Relaxed structures: I41/amd Sn(110) on Cmcm LaRh(010)

5 cells of Sn(110) on 4 of LaRh(010), with [1-10] along [001]; the film is strained by −0.4% and −0.7% in the plane and +0.5% along its normal. The learned potential PET-MAD placed the film on the substrate, for up to three pairs of terminations. DFT then relaxed up to 6 Å on each side of the interface, with the rest of the substrate held and the rest of the film rigid, and the same atoms of each slab alone.

The interface (La16Rh16Sn30), relaxed in r2SCAN+rVV10:
62
Lattice="0 8.1957 0 -7.9319 -4.0978 0 0 0 34.56" pbc="T T F"
La -5.954 -3.07 6.697
La -5.954 1.028 6.697
La -1.988 1.028 6.697
La -1.988 5.126 6.697
Rh -3.978 -1.026 7.27
Rh -3.978 3.072 7.27
Rh -0.012 3.072 7.27
Rh -0.012 7.17 7.27
Rh -3.966 1.025 9.275
Rh -0.001 1.025 9.275
Rh -3.966 5.122 9.275
Rh -0.001 5.122 9.275
La -5.954 -1.021 9.799
La -1.988 -1.022 9.799
La -5.954 3.076 9.799
La -1.988 3.076 9.799
La -0.009 1.012 12.285
La -0.011 5.131 12.283
La -3.972 1.019 12.383
La -3.983 5.117 12.389
Rh -5.943 -1.037 12.948
Rh -5.946 3.09 12.974
Rh -2.033 3.074 12.96
Rh -1.994 7.15 12.959
Rh -5.876 1.04 14.911
Rh -2.113 1.006 14.923
Rh -5.921 5.116 14.973
Rh -2.08 5.113 14.975
La -0.077 3.068 15.301
La -7.918 3.054 15.41
La -3.976 -1.049 15.708
La -4.032 3.082 15.821
Sn -6.37 0.775 17.534
Sn -1.647 1.088 17.547
Sn -6.468 -2.996 17.602
Sn -1.552 5.164 17.603
Sn -3.9 0.231 19.247
Sn -4.072 5.41 19.365
Sn -5.911 2.877 19.515
Sn -0.943 7.25 19.749
Sn -2.071 3.107 19.768
Sn -6.996 -1.068 19.928
Sn -0.394 1.119 22.013
Sn -6.692 1.168 22.034
Sn -3.546 1.184 22.034
Sn -1.826 5.341 21.995
Sn -5.213 5.244 22.107
Sn -5.64 -0.794 24.041
Sn -2.467 -0.794 24.041
Sn -7.226 3.304 24.041
Sn -4.053 3.304 24.041
Sn -0.881 3.304 24.041
Sn -6.432 -2.842 26.181
Sn -4.846 1.256 26.181
Sn -1.673 1.256 26.181
Sn -3.259 5.353 26.181
Sn -0.087 5.353 26.181
Sn -7.232 -0.793 28.184
Sn -4.059 -0.793 28.184
Sn -5.646 3.305 28.184
Sn -2.473 3.305 28.184
Sn -0.886 7.403 28.184

The strained slab of I41/amd Sn(110) alone (Sn30), relaxed in r2SCAN+rVV10:
30
Lattice="0 8.1957 0 -7.9319 -4.0978 0 0 0 24" pbc="T T F"
Sn -7.15 -3.222 6.814
Sn -5.563 0.876 6.815
Sn -2.39 0.876 6.815
Sn -3.977 4.974 6.814
Sn -0.804 4.974 6.815
Sn -7.113 -0.982 8.761
Sn -3.94 -0.982 8.762
Sn -5.526 3.117 8.761
Sn -2.354 3.116 8.761
Sn -0.767 7.214 8.762
Sn -6.842 1.14 10.977
Sn -3.67 1.14 10.977
Sn -0.497 1.14 10.977
Sn -5.256 5.238 10.977
Sn -2.084 5.237 10.977
Sn -5.595 -0.77 13.011
Sn -2.422 -0.77 13.011
Sn -7.181 3.328 13.011
Sn -4.008 3.328 13.011
Sn -0.836 3.328 13.011
Sn -6.387 -2.819 15.151
Sn -4.801 1.279 15.151
Sn -1.628 1.279 15.151
Sn -3.214 5.377 15.151
Sn -0.042 5.377 15.151
Sn -7.187 -0.769 17.154
Sn -4.014 -0.769 17.154
Sn -5.6 3.329 17.154
Sn -2.428 3.329 17.154
Sn -0.841 7.426 17.154
